Relaxed structures from a DFT study of an adlayer of CH on Si-terminated CoSi2(111)

They can include metastable forms and reference structures, such as a clean host or a free molecule. Learned potentials proposed many of the starting structures, and made any amorphous part.

A slab (C12Co36H12Si72), relaxed in rev-vdW-DF2 with the first 54 atoms held:
132
Lattice="11.3475 0 0 -5.6737 9.8272 0 0 0 25" pbc="T T F"
Si 0 2.184 6
Si 3.783 2.184 6
Si 7.565 2.184 6
Si -1.891 5.46 6
Si 1.891 5.46 6
Si 5.674 5.46 6
Si -3.782 8.735 6
Si 0 8.735 6
Si 3.783 8.735 6
Co 1.891 1.092 6.772
Co 5.674 1.092 6.772
Co 9.456 1.092 6.772
Co 0 4.368 6.772
Co 3.783 4.368 6.772
Co 7.565 4.368 6.772
Co -1.891 7.643 6.772
Co 1.891 7.643 6.772
Co 5.674 7.643 6.772
Si 0 0 7.544
Si 3.783 0 7.544
Si 7.565 0 7.544
Si -1.891 3.276 7.544
Si 1.891 3.276 7.544
Si 5.674 3.276 7.544
Si -3.783 6.552 7.544
Si 0 6.552 7.544
Si 3.783 6.552 7.544
Si 1.891 1.092 9.088
Si 5.674 1.092 9.088
Si 9.456 1.092 9.088
Si 0 4.368 9.088
Si 3.783 4.368 9.088
Si 7.565 4.368 9.088
Si -1.891 7.643 9.088
Si 1.891 7.643 9.088
Si 5.674 7.643 9.088
Co 0 0 9.861
Co 3.783 0 9.861
Co 7.565 0 9.861
Co -1.891 3.276 9.861
Co 1.891 3.276 9.861
Co 5.674 3.276 9.861
Co -3.783 6.552 9.861
Co 0 6.552 9.861
Co 3.783 6.552 9.861
Si 0 2.184 10.633
Si 3.783 2.184 10.633
Si 7.565 2.184 10.633
Si -1.891 5.46 10.633
Si 1.891 5.46 10.633
Si 5.674 5.46 10.633
Si -3.782 8.735 10.633
Si 0 8.735 10.633
Si 3.783 8.735 10.633
Si 3.801 0.01 12.176
Si 7.572 0.007 12.18
Si 9.484 3.212 12.185
Si 1.916 3.296 12.179
Si 5.687 3.259 12.197
Si -3.758 6.518 12.184
Si 3.819 6.543 12.17
Si -0.036 6.573 12.179
Si -5.623 9.811 12.17
Co 0.068 2.154 12.949
Co -1.895 5.378 12.947
Co 1.872 5.527 12.889
Co -3.74 8.711 12.931
Co 3.814 8.736 12.905
Co 3.768 2.169 12.981
Co 7.565 2.163 13.007
Co 5.705 5.44 12.989
Co -0.007 8.771 12.98
Si 9.512 1.071 13.706
Si 0.04 4.344 13.689
Si 3.744 4.388 13.659
Si -1.884 7.587 13.724
Si 5.696 7.635 13.677
Si 1.895 7.719 13.698
Si 1.916 1.019 13.807
Si 5.644 1.125 13.803
Si 7.555 4.328 13.82
Si 1.877 5.626 15.129
Si 0.109 2.133 15.242
Si -1.841 5.338 15.216
Si -3.742 8.57 15.216
Si 3.835 8.74 15.166
Si 7.73 2.135 15.281
Si 3.662 2.218 15.297
Si 5.73 5.381 15.309
Si -0.101 8.854 15.322
Co 3.655 4.551 15.932
Co 5.663 7.565 15.946
Co 9.606 1.133 16.031
Co 0.139 4.267 16.011
Co -1.789 7.447 16.02
Co 1.79 7.819 16.022
Co 5.613 1.187 16.127
Co 1.847 1.005 16.17
Co 7.506 4.259 16.231
Si 0.126 6.489 16.726
Si 3.743 6.677 16.665
Si -1.751 3.306 16.767
C 3.822 1.002 16.949
Si 5.21 3.407 16.919
C 6.787 2.504 16.973
C 1.049 2.612 17.011
C 6.596 6.113 17.028
C 0.849 9.483 17.051
Si 5.606 9.369 17.239
Si -2.579 9.187 17.405
Si 2.067 4.052 17.523
Si -2.976 6.12 17.537
Si 2.613 9.315 17.594
H 3.76 1.678 17.828
H 0.364 2.313 17.822
H 0.191 9.075 17.841
C 9.793 0.501 17.884
H 7.303 2.163 17.878
C 0.584 5.135 17.883
H 5.968 5.764 17.871
C 2.682 7.502 17.889
C 1.5 0.059 17.986
C 3.873 4.088 18.008
C 8.658 4.339 17.974
C -1.951 7.575 18.053
H -0.092 4.812 18.685
H 4.129 4.872 18.736
H 2.107 6.991 18.666
H 9.883 1.113 18.792
H 8.131 3.924 18.844
H -1.191 7.469 18.836
H 1.521 0.721 18.865

A slab (C12Co36H12Si72), relaxed in rev-vdW-DF2 with the first 54 atoms held:
132
Lattice="11.3475 0 0 -5.6737 9.8272 0 0 0 25" pbc="T T F"
Si 0 2.184 6
Si 3.783 2.184 6
Si 7.565 2.184 6
Si -1.891 5.46 6
Si 1.891 5.46 6
Si 5.674 5.46 6
Si -3.782 8.735 6
Si 0 8.735 6
Si 3.783 8.735 6
Co 1.891 1.092 6.772
Co 5.674 1.092 6.772
Co 9.456 1.092 6.772
Co 0 4.368 6.772
Co 3.783 4.368 6.772
Co 7.565 4.368 6.772
Co -1.891 7.643 6.772
Co 1.891 7.643 6.772
Co 5.674 7.643 6.772
Si 0 0 7.544
Si 3.783 0 7.544
Si 7.565 0 7.544
Si -1.891 3.276 7.544
Si 1.891 3.276 7.544
Si 5.674 3.276 7.544
Si -3.783 6.552 7.544
Si 0 6.552 7.544
Si 3.783 6.552 7.544
Si 1.891 1.092 9.088
Si 5.674 1.092 9.088
Si 9.456 1.092 9.088
Si 0 4.368 9.088
Si 3.783 4.368 9.088
Si 7.565 4.368 9.088
Si -1.891 7.643 9.088
Si 1.891 7.643 9.088
Si 5.674 7.643 9.088
Co 0 0 9.861
Co 3.783 0 9.861
Co 7.565 0 9.861
Co -1.891 3.276 9.861
Co 1.891 3.276 9.861
Co 5.674 3.276 9.861
Co -3.783 6.552 9.861
Co 0 6.552 9.861
Co 3.783 6.552 9.861
Si 0 2.184 10.633
Si 3.783 2.184 10.633
Si 7.565 2.184 10.633
Si -1.891 5.46 10.633
Si 1.891 5.46 10.633
Si 5.674 5.46 10.633
Si -3.782 8.735 10.633
Si 0 8.735 10.633
Si 3.783 8.735 10.633
Si 3.8 0.011 12.176
Si 7.571 0.007 12.18
Si 9.483 3.212 12.185
Si 1.916 3.296 12.179
Si 5.686 3.26 12.197
Si -3.758 6.518 12.184
Si 3.819 6.543 12.17
Si -0.037 6.573 12.18
Si -5.624 9.811 12.17
Co 0.068 2.155 12.949
Co -1.895 5.378 12.947
Co 1.872 5.527 12.89
Co -3.74 8.711 12.931
Co 3.813 8.736 12.905
Co 3.768 2.169 12.981
Co 7.564 2.163 13.007
Co 5.705 5.44 12.989
Co -0.008 8.772 12.979
Si 9.511 1.071 13.705
Si 0.039 4.344 13.689
Si 3.743 4.388 13.661
Si -1.884 7.587 13.724
Si 5.695 7.635 13.675
Si 1.894 7.719 13.698
Si 1.915 1.02 13.807
Si 5.644 1.125 13.803
Si 7.554 4.328 13.82
Si 1.876 5.626 15.129
Si 0.106 2.133 15.242
Si -1.841 5.338 15.216
Si -3.742 8.571 15.216
Si 3.835 8.739 15.165
Si 7.728 2.135 15.281
Si 3.663 2.219 15.297
Si 5.728 5.381 15.309
Si -0.102 8.853 15.322
Co 3.654 4.551 15.934
Co 5.663 7.564 15.944
Co 9.604 1.132 16.03
Co 0.139 4.266 16.012
Co -1.79 7.447 16.02
Co 1.79 7.818 16.022
Co 5.612 1.186 16.128
Co 1.847 1.008 16.17
Co 7.505 4.259 16.231
Si 0.124 6.489 16.724
Si 3.744 6.678 16.665
Si -1.752 3.306 16.767
Si 5.207 3.406 16.922
C 3.821 1.003 16.95
C 6.784 2.503 16.974
C 1.048 2.611 17.014
C 6.594 6.11 17.027
C 0.848 9.482 17.051
Si 5.605 9.369 17.237
Si -2.58 9.188 17.406
Si 2.065 4.053 17.526
Si -2.978 6.121 17.536
Si 2.613 9.315 17.595
H 3.757 1.68 17.828
H 0.361 2.313 17.824
H 0.19 9.072 17.84
C 9.792 0.503 17.883
H 7.301 2.162 17.879
C 0.582 5.136 17.883
H 5.964 5.764 17.871
C 2.681 7.502 17.889
C 1.498 0.062 17.984
C 3.871 4.088 18.011
C 8.657 4.339 17.974
C -1.957 7.576 18.054
H -0.094 4.814 18.685
H 4.128 4.874 18.738
H 2.104 6.99 18.664
H 9.884 1.115 18.789
H 8.13 3.924 18.843
H -1.193 7.468 18.834
H 1.518 0.722 18.864
